Relaxed structures: Pm-3m TbZn(110) on Fm-3m TiN(100)

3 cells of TbZn(110) on 6 of TiN(100), with [1-11] along [011]; the film is strained by +3.4% and −2.5% in the plane and −0.4% along its normal. The learned potential PET-MAD placed the film on the substrate, for up to three pairs of terminations. DFT then relaxed up to 6 Å on each side of the interface, with the rest of the substrate held and the rest of the film rigid, and the same atoms of each slab alone.

The interface (36 N, 15 Tb, 36 Ti and 15 Zn atoms), relaxed in r2SCAN+rVV10:
102
Lattice="5.9858 0 0 0 8.9787 0 0 0 38.4" pbc="T T F"
N 0.001 0 7.697
N 2.994 0 7.697
N 0.001 2.993 7.697
N 2.994 2.993 7.697
N 0.001 5.985 7.697
N 2.994 5.985 7.697
Ti 1.496 1.494 7.879
Ti 4.489 1.494 7.879
Ti 1.496 4.487 7.879
Ti 4.489 4.487 7.879
Ti 1.496 7.48 7.879
Ti 4.489 7.48 7.879
N 1.496 1.495 9.86
N 4.489 1.495 9.86
Ti 2.991 2.991 9.88
Ti 5.984 2.991 9.88
N 1.496 4.488 9.86
N 4.489 4.488 9.86
Ti 2.991 5.984 9.88
Ti 5.984 5.984 9.88
N 1.496 7.481 9.86
N 4.489 7.481 9.86
Ti 2.991 8.977 9.88
Ti 5.984 8.977 9.88
Ti 1.494 1.496 11.96
Ti 4.487 1.496 11.96
N -0.001 2.992 11.99
N 2.992 2.992 11.99
Ti 1.494 4.489 11.96
Ti 4.487 4.489 11.96
N -0.001 5.984 11.99
N 2.992 5.984 11.99
Ti 1.494 7.482 11.96
Ti 4.487 7.482 11.96
N -0.001 8.977 11.99
N 2.992 8.977 11.99
Ti 5.985 0.003 14.101
N 1.494 1.495 14.07
N 4.487 1.496 14.074
Ti 0.003 2.991 14.107
Ti 2.987 2.994 14.107
N 1.496 4.49 14.07
N 4.489 4.488 14.074
Ti 0 5.987 14.101
Ti 2.992 5.981 14.101
N 1.495 7.481 14.075
N 4.488 7.482 14.066
Ti 2.989 8.976 14.101
N 2.988 -0.001 16.196
N 5.981 0 16.21
Ti 1.491 1.49 16.182
Ti 4.479 1.492 16.21
N 2.997 2.993 16.195
N 5.978 2.993 16.196
Ti 1.497 4.496 16.182
Ti 4.497 4.494 16.21
N 0.002 5.988 16.197
N 2.995 5.985 16.21
Ti 1.495 7.483 16.211
Ti 4.487 7.482 16.174
Ti 5.947 0.014 18.249
Ti 0.018 2.982 18.208
Ti 2.972 3.004 18.207
Ti 0.016 6.019 18.217
Ti 3.029 5.973 18.249
N 4.488 7.483 18.245
Ti 2.974 8.946 18.216
N 1.482 1.511 18.325
N 1.508 4.475 18.324
N 4.448 1.487 18.38
N 4.528 4.5 18.38
N 1.495 7.483 18.395
Zn 4.487 7.485 20.434
Zn 1.005 1.635 20.517
Zn 1.977 4.353 20.51
Tb 4.037 1.452 20.778
Tb 4.932 4.538 20.779
Tb 1.496 7.483 20.802
Tb 1.494 2.999 23.068
Zn 2.581 0.079 23.212
Zn 0.408 5.917 23.213
Tb 3.409 6.059 23.172
Tb 5.569 8.918 23.168
Zn 4.487 2.995 23.3
Zn 0.495 1.501 25.642
Tb 3.488 1.501 25.642
Zn 2.49 4.494 25.642
Tb 5.483 4.494 25.642
Tb 1.493 7.487 25.642
Zn 4.486 7.487 25.642
Tb 5.486 0.001 28.117
Tb 1.495 2.994 28.117
Tb 3.49 5.987 28.117
Zn 2.495 0.005 28.199
Zn 4.491 2.998 28.199
Zn 0.5 5.99 28.199
Zn 0.504 1.494 30.535
Zn 2.499 4.487 30.535
Zn 4.495 7.48 30.535
Tb 3.495 1.496 30.635
Tb 5.491 4.489 30.635
Tb 1.5 7.482 30.635

The strained slab of Pm-3m TbZn(110) alone (15 Tb and 15 Zn atoms), relaxed in r2SCAN+rVV10:
30
Lattice="5.9858 0 0 0 8.9787 0 0 0 23.04" pbc="T T F"
Tb 3.494 1.508 6.58
Tb 5.49 4.501 6.58
Tb 1.499 7.494 6.58
Zn 0.502 1.507 6.672
Zn 2.497 4.5 6.672
Zn 4.492 7.493 6.672
Zn 2.493 0.013 8.973
Zn 4.489 3.006 8.973
Zn 0.498 5.999 8.973
Tb 5.486 0.012 9.059
Tb 1.495 3.005 9.059
Tb 3.491 5.997 9.059
Zn 0.497 1.51 11.518
Tb 3.49 1.51 11.518
Zn 2.493 4.503 11.518
Tb 5.485 4.503 11.518
Tb 1.495 7.496 11.518
Zn 4.488 7.496 11.518
Tb 5.488 0.011 13.994
Tb 1.497 3.003 13.994
Tb 3.493 5.996 13.994
Zn 2.497 0.014 14.076
Zn 4.493 3.007 14.076
Zn 0.502 6 14.076
Zn 0.506 1.503 16.411
Zn 2.501 4.496 16.411
Zn 4.497 7.489 16.411
Tb 3.497 1.506 16.512
Tb 5.493 4.498 16.512
Tb 1.502 7.491 16.512
